Relaxed structures: C2/c Ta2O5(100) on P3121 Te(10-10)

4 cells of Ta2O5(100) on 4 of Te(10-10), with [011] along [1-21-3]; the film is strained by +4.9% and −5.0% in the plane and +0.1% along its normal. The learned potential PET-MAD placed the film on the substrate, for up to three pairs of terminations. DFT then relaxed up to 6 Å on each side of the interface, with the rest of the substrate held and the rest of the film rigid, and the same atoms of each slab alone.

The strained slab of C2/c Ta2O5(100) alone (120 O and 48 Ta atoms), relaxed in r2SCAN+rVV10:
168
Lattice="4.4666 5.9503 0 -13.3997 5.9503 0 0 0 30.72" pbc="T T F"
O -1.278 0.677 6.513
O -7.977 3.653 6.513
O -2.394 5.14 6.514
O -9.094 8.116 6.514
O -5.232 4.573 6.567
O 0.352 6.059 6.567
O -11.933 7.549 6.568
O -6.347 9.033 6.567
Ta -2.844 1.399 7.386
Ta -6.278 3.171 7.385
Ta -9.544 4.373 7.386
Ta -0.695 4.658 7.386
Ta -3.961 5.862 7.388
Ta -12.978 6.147 7.385
Ta -7.395 7.632 7.386
Ta -10.66 8.838 7.388
O -4.522 2.366 7.548
O -1.691 2.958 7.546
O -11.222 5.341 7.548
O -8.393 5.934 7.547
O -2.81 7.423 7.546
O -9.509 10.398 7.548
O 1.062 3.853 7.552
O -5.638 6.829 7.552
O 0.185 0.781 9.161
O -6.516 3.755 9.16
O -3.867 5.212 9.158
O -0.933 5.244 9.161
O 1.716 6.7 9.157
O -10.567 8.187 9.158
O -7.633 8.218 9.161
O -4.985 9.674 9.157
O -2.272 3.111 10.477
O 0.641 3.426 10.462
O 3.311 4.599 10.476
O -8.972 6.086 10.476
O -6.059 6.401 10.462
O -3.389 7.574 10.476
O -0.475 7.889 10.462
O -7.176 10.864 10.462
Ta -1.022 4.395 10.878
Ta -4.348 5.867 10.883
Ta -7.722 7.37 10.878
Ta 1.236 7.354 10.883
Ta -11.048 8.842 10.883
Ta -2.139 8.858 10.877
Ta -5.464 10.329 10.883
Ta -8.838 11.834 10.877
O -1.26 1.081 11.733
O -7.96 4.056 11.733
O -5.023 4.223 11.729
O -2.377 5.544 11.733
O 0.56 5.71 11.729
O -11.723 7.198 11.729
O -9.076 8.519 11.734
O -6.14 8.685 11.729
O -3.338 2.273 12.79
O -0.693 3.628 12.792
O 2.246 3.76 12.79
O -10.037 5.248 12.79
O -7.393 6.603 12.792
O -4.454 6.735 12.79
O -1.809 8.091 12.792
O -8.509 11.066 12.792
Ta -1.343 1.959 13.631
Ta -4.678 3.435 13.631
Ta -8.042 4.934 13.631
Ta 0.905 4.922 13.631
Ta -11.378 6.41 13.631
Ta -2.459 6.422 13.631
Ta -5.794 7.897 13.631
Ta -9.159 9.397 13.631
O 0.379 1.487 14.043
O -6.321 4.462 14.043
O -3.396 4.696 14.028
O -0.738 5.95 14.043
O 2.188 6.183 14.028
O -10.095 7.671 14.028
O -7.437 8.925 14.043
O -4.512 9.158 14.028
O -4.879 2.624 15.359
O -1.871 2.557 15.366
O 0.704 4.112 15.359
O -8.571 5.532 15.366
O -11.579 5.599 15.359
O -2.987 7.02 15.366
O -5.996 7.087 15.359
O -9.687 9.995 15.366
O -0.438 0.716 16.681
O -7.138 3.691 16.681
O -4.482 4.949 16.697
O -1.555 5.179 16.681
O 1.101 6.437 16.697
O -11.182 7.924 16.697
O -8.255 8.154 16.681
O -5.599 9.412 16.697
Ta -2.08 1.743 17.091
Ta -5.416 3.222 17.091
Ta -8.78 4.719 17.091
Ta 0.167 4.709 17.091
Ta -12.116 6.197 17.091
Ta -3.196 6.206 17.091
Ta -6.533 7.685 17.091
Ta -9.896 9.181 17.091
O -3.416 2.912 17.933
O -0.478 3.04 17.93
O 2.167 4.4 17.933
O -10.116 5.887 17.933
O -7.178 6.016 17.93
O -4.533 7.375 17.933
O -1.594 7.503 17.93
O -8.294 10.478 17.93
O -1.74 0.969 18.996
O -8.44 3.944 18.996
O -5.502 4.076 18.995
O -2.857 5.432 18.996
O 0.081 5.564 18.995
O -12.202 7.051 18.995
O -9.557 8.407 18.996
O -6.618 8.539 18.995
Ta -0.136 2.275 19.838
Ta -3.508 3.774 19.834
Ta -6.836 5.25 19.838
Ta 2.076 5.261 19.834
Ta -10.207 6.749 19.834
Ta -1.252 6.738 19.838
Ta -4.624 8.236 19.834
Ta -7.952 9.713 19.838
O -4.467 2.061 20.245
O 1.116 3.549 20.245
O -11.167 5.036 20.245
O -5.584 6.524 20.245
O -1.801 3.255 20.265
O -8.501 6.231 20.265
O -2.917 7.718 20.265
O -9.617 10.693 20.265
O -0.251 1.436 21.56
O -6.951 4.411 21.56
O -4.011 4.42 21.561
O -1.368 5.899 21.56
O 1.572 5.907 21.561
O -10.711 7.395 21.561
O -8.067 8.874 21.56
O -5.128 8.883 21.561
O -2.242 2.829 23.202
O 0.523 3.693 23.195
O -8.942 5.804 23.202
O -6.177 6.669 23.195
O -3.358 7.291 23.202
O -0.594 8.156 23.195
O -10.058 10.267 23.202
O -7.294 11.131 23.195
Ta -0.473 2.021 23.337
Ta -3.909 3.789 23.337
Ta -7.173 4.996 23.337
Ta 1.674 5.276 23.337
Ta -1.59 6.484 23.337
Ta -10.609 6.764 23.337
Ta -5.026 8.251 23.337
Ta -8.29 9.459 23.337
O -5.514 4.463 24.219
O -2.69 5.091 24.159
O 0.069 5.951 24.219
O 2.893 6.579 24.159
O -12.214 7.438 24.219
O -9.39 8.066 24.159
O -6.63 8.926 24.219
O -3.806 9.554 24.159
